Relaxed structures from a DFT study of Mn at the Σ13 (431)[-111] symmetric tilt grain boundary in fcc Cu

They can include metastable forms and reference structures, such as a clean host or a free molecule. Learned potentials proposed many of the starting structures, and made any amorphous part.

A bicrystal and its third vector (Cu203Mn, net moment 4.4 μB), relaxed in r2SCAN:
204
Lattice="8.2576 5.2632 -0.001 -2.0644 10.5264 -0.0006 -0.0019 -0.0017 24.4428" pbc="T T T"
Cu -0.002 1.453 0
Cu 4.105 2.831 0.001
Cu 1.801 4.195 0.003
Cu 4.058 5.26 -0.001
Cu 2.063 6.715 0
Cu -0.024 8.095 0.002
Cu 6.17 8.095 0.001
Cu 3.866 9.457 0.003
Cu -0.074 10.524 -0.002
Cu 6.121 10.525 -0.001
Cu 4.125 11.978 -0.001
Cu 5.93 14.721 0.003
Cu 0.021 5.762 1.169
Cu 6.215 5.762 1.168
Cu 2.084 11.025 1.167
Cu 2.094 2.025 1.322
Cu 4.159 7.288 1.322
Cu 6.222 12.552 1.322
Cu -0.042 3.345 1.595
Cu 2.022 8.608 1.595
Cu 4.086 13.871 1.593
Cu 4.134 4.701 2.217
Cu 0.005 9.964 2.217
Cu 6.199 9.964 2.216
Cu 0.054 0.901 2.397
Cu 2.118 6.163 2.398
Cu 4.182 11.424 2.394
Cu 0.014 7.598 2.757
Cu 6.207 7.597 2.757
Cu 2.079 12.86 2.755
Cu 2.032 3.755 3.074
Cu 4.098 9.018 3.074
Cu 6.161 14.282 3.072
Cu 0.018 5.147 3.519
Cu 6.212 5.147 3.517
Cu 2.083 10.41 3.518
Cu 2.085 1.337 3.81
Cu 4.148 6.599 3.811
Cu 6.212 11.863 3.809
Cu 0.001 2.73 4.144
Cu 2.066 7.993 4.143
Cu 4.13 13.256 4.139
Cu 4.115 4.133 4.57
Cu -0.012 9.399 4.57
Cu 6.181 9.398 4.57
Cu 0.013 0.306 4.869
Cu 2.075 5.568 4.871
Cu 4.14 10.83 4.868
Cu 0.01 6.985 5.218
Cu 6.204 6.985 5.218
Cu 2.075 12.247 5.218
Cu 2.052 3.135 5.576
Cu 4.118 8.4 5.576
Cu 6.182 13.663 5.571
Cu -0.006 4.543 5.943
Cu 6.187 4.542 5.937
Cu 2.061 9.807 5.943
Cu 4.128 5.978 6.269
Cu 0.002 11.244 6.27
Cu 6.193 11.243 6.268
Cu 0.007 2.126 6.635
Cu 2.07 7.388 6.634
Cu 4.134 12.649 6.63
Cu 4.111 3.534 6.991
Cu -0.013 8.804 6.989
Cu 6.177 8.801 6.992
Cu 2.046 4.952 7.342
Cu 4.115 10.221 7.345
Cu 6.179 15.485 7.338
Cu 0.006 6.387 7.641
Cu 6.202 6.387 7.639
Cu 2.074 11.65 7.647
Cu 2.057 2.527 8.07
Cu 4.123 7.793 8.064
Cu 6.187 13.06 8.051
Cu -0.026 3.923 8.405
Cu 2.047 9.191 8.401
Cu 4.099 14.452 8.388
Cu 4.105 5.371 8.693
Cu -0.02 10.64 8.697
Cu 6.17 10.641 8.696
Cu 0.027 1.504 9.141
Cu 2.091 6.765 9.13
Cu 4.157 12.038 9.144
Cu -0.012 8.193 9.437
Cu 6.175 8.188 9.45
Cu 4.101 2.925 9.458
Cu 2 4.353 9.816
Cu 4.074 9.621 9.825
Cu 6.123 14.886 9.802
Cu -0.004 5.825 10.001
Cu 6.179 5.825 9.994
Cu 2.059 11.084 10.009
Cu 2.098 1.906 10.633
Cu 4.16 7.174 10.598
Cu 6.241 12.455 10.575
Cu -0.035 3.229 10.896
Cu 2.013 8.491 10.885
Cu 4.075 13.808 10.869
Cu 4.082 4.769 11.05
Cu -0.074 10.01 11.045
Cu 6.178 10.015 11.046
Cu 0.238 1.058 12.22
Cu 2.042 3.819 12.221
Cu 0.058 5.268 12.222
Cu 6.229 5.285 12.221
Cu 2.32 6.341 12.22
Cu 0.002 7.695 12.222
Cu 6.205 7.701 12.221
Cu 4.092 9.022 12.221
Cu 2.027 10.503 12.222
Mn 4.339 11.585 12.218
Cu 2.053 12.972 12.221
Cu 6.15 14.313 12.221
Cu 4.081 4.769 13.392
Cu -0.075 10.01 13.398
Cu 6.176 10.015 13.395
Cu -0.036 3.229 13.547
Cu 2.012 8.49 13.559
Cu 4.074 13.807 13.571
Cu 2.096 1.905 13.808
Cu 4.158 7.173 13.843
Cu 6.239 12.454 13.866
Cu -0.006 5.824 14.444
Cu 6.177 5.825 14.448
Cu 2.057 11.084 14.433
Cu 1.998 4.353 14.625
Cu 4.072 9.621 14.616
Cu 6.121 14.886 14.639
Cu 4.1 2.925 14.984
Cu -0.014 8.192 15.007
Cu 6.173 8.187 14.991
Cu 0.025 1.504 15.303
Cu 2.089 6.764 15.314
Cu 4.155 12.037 15.297
Cu 4.102 5.371 15.749
Cu -0.022 10.639 15.744
Cu 6.168 10.641 15.746
Cu -0.028 3.922 16.039
Cu 2.046 9.191 16.043
Cu 4.097 14.451 16.052
Cu 2.055 2.527 16.371
Cu 4.121 7.793 16.377
Cu 6.185 13.06 16.39
Cu 0.004 6.386 16.803
Cu 6.2 6.387 16.803
Cu 2.072 11.65 16.794
Cu 2.044 4.951 17.1
Cu 4.113 10.22 17.097
Cu 6.177 15.484 17.104
Cu 6.175 8.801 17.449
Cu 4.109 3.533 17.451
Cu -0.015 8.803 17.455
Cu 0.005 2.125 17.808
Cu 2.068 7.387 17.809
Cu 4.132 12.649 17.81
Cu 4.126 5.977 18.172
Cu 0 11.244 18.17
Cu 6.191 11.242 18.173
Cu -0.008 4.542 18.501
Cu 6.185 4.541 18.505
Cu 2.059 9.806 18.501
Cu 2.05 3.134 18.866
Cu 4.116 8.399 18.865
Cu 6.18 13.663 18.871
Cu 0.008 6.985 19.225
Cu 6.202 6.984 19.223
Cu 2.073 12.246 19.222
Cu 0.011 0.305 19.575
Cu 2.073 5.567 19.573
Cu 4.138 10.83 19.573
Cu 4.113 4.132 19.871
Cu -0.014 9.398 19.873
Cu 6.178 9.397 19.871
Cu -0.001 2.729 20.3
Cu 2.063 7.993 20.301
Cu 4.127 13.255 20.302
Cu 2.083 1.336 20.632
Cu 4.146 6.599 20.631
Cu 6.21 11.862 20.633
Cu 0.017 5.146 20.925
Cu 6.21 5.146 20.925
Cu 2.081 10.409 20.925
Cu 2.03 3.755 21.368
Cu 4.095 9.017 21.368
Cu 6.159 14.281 21.37
Cu 0.011 7.597 21.687
Cu 6.205 7.596 21.686
Cu 2.076 12.86 21.686
Cu 0.052 0.9 22.046
Cu 2.115 6.163 22.046
Cu 4.18 11.424 22.046
Cu 4.132 4.701 22.223
Cu 0.003 9.963 22.225
Cu 6.197 9.963 22.224
Cu -0.045 3.344 22.85
Cu 4.083 13.87 22.85
Cu 2.02 8.607 22.851
Cu 2.091 2.024 23.12
Cu 4.156 7.287 23.12
Cu 6.219 12.55 23.12
Cu 0.019 5.761 23.275
Cu 6.213 5.76 23.274
Cu 2.082 11.023 23.273

A bicrystal and its third vector (Cu67Mn, net moment 4.3 μB), relaxed in r2SCAN:
68
Lattice="6.1932 0 -0.0009 2.0644 5.2632 -0.0013 -0.0035 -0.0045 24.4901" pbc="T T T"
Cu 6.185 1.465 0
Cu 4.103 2.847 0.007
Cu 1.798 4.205 0.018
Cu 4.142 0.504 1.168
Cu 2.091 2.032 1.326
Cu 6.149 3.349 1.6
Cu 4.128 4.699 2.211
Cu 6.243 0.898 2.395
Cu 4.141 2.335 2.76
Cu 2.031 3.756 3.078
Cu 6.209 5.147 3.518
Cu 2.082 1.333 3.811
Cu 6.194 2.727 4.142
Cu 4.117 4.134 4.57
Cu 6.206 0.304 4.871
Cu 4.14 1.719 5.22
Cu 2.055 3.134 5.574
Cu 6.192 4.541 5.941
Cu 2.069 0.712 6.272
Cu 6.202 2.122 6.635
Cu 4.118 3.535 6.991
Cu 2.056 4.954 7.346
Cu 4.143 1.118 7.649
Cu 2.064 2.527 8.056
Cu 6.178 3.926 8.396
Cu 2.053 0.105 8.704
Cu 6.232 1.503 9.144
Cu 4.12 2.921 9.438
Cu 2.005 4.345 9.82
Cu 4.139 0.558 10.02
Cu 2.116 1.907 10.583
Cu 6.138 3.262 10.873
Cu 4.063 4.733 11.059
Mn 6.396 1.057 12.245
Cu 4.111 2.444 12.247
Cu 1.989 3.741 12.245
Cu 6.138 5.257 12.244
Cu 4.064 4.736 13.431
Cu 6.139 3.264 13.617
Cu 2.116 1.91 13.909
Cu 4.141 0.562 14.468
Cu 2.006 4.348 14.67
Cu 4.121 2.924 15.052
Cu 6.233 1.506 15.347
Cu 2.054 0.108 15.786
Cu 6.179 3.93 16.094
Cu 2.065 2.53 16.435
Cu 4.144 1.121 16.84
Cu 2.058 4.957 17.145
Cu 4.119 3.538 17.499
Cu 6.203 2.125 17.856
Cu 2.07 0.716 18.217
Cu 6.194 4.544 18.549
Cu 2.055 3.137 18.916
Cu 4.142 1.722 19.27
Cu 6.208 0.307 19.619
Cu 4.118 4.136 19.918
Cu 6.195 2.731 20.35
Cu 2.084 1.338 20.679
Cu 6.212 5.15 20.972
Cu 2.032 3.758 21.415
Cu 4.141 2.338 21.733
Cu 6.244 0.902 22.094
Cu 4.132 4.704 22.27
Cu 6.148 3.351 22.899
Cu 2.089 2.035 23.169
Cu 4.142 0.505 23.322
Cu 1.979 0.009 24.485
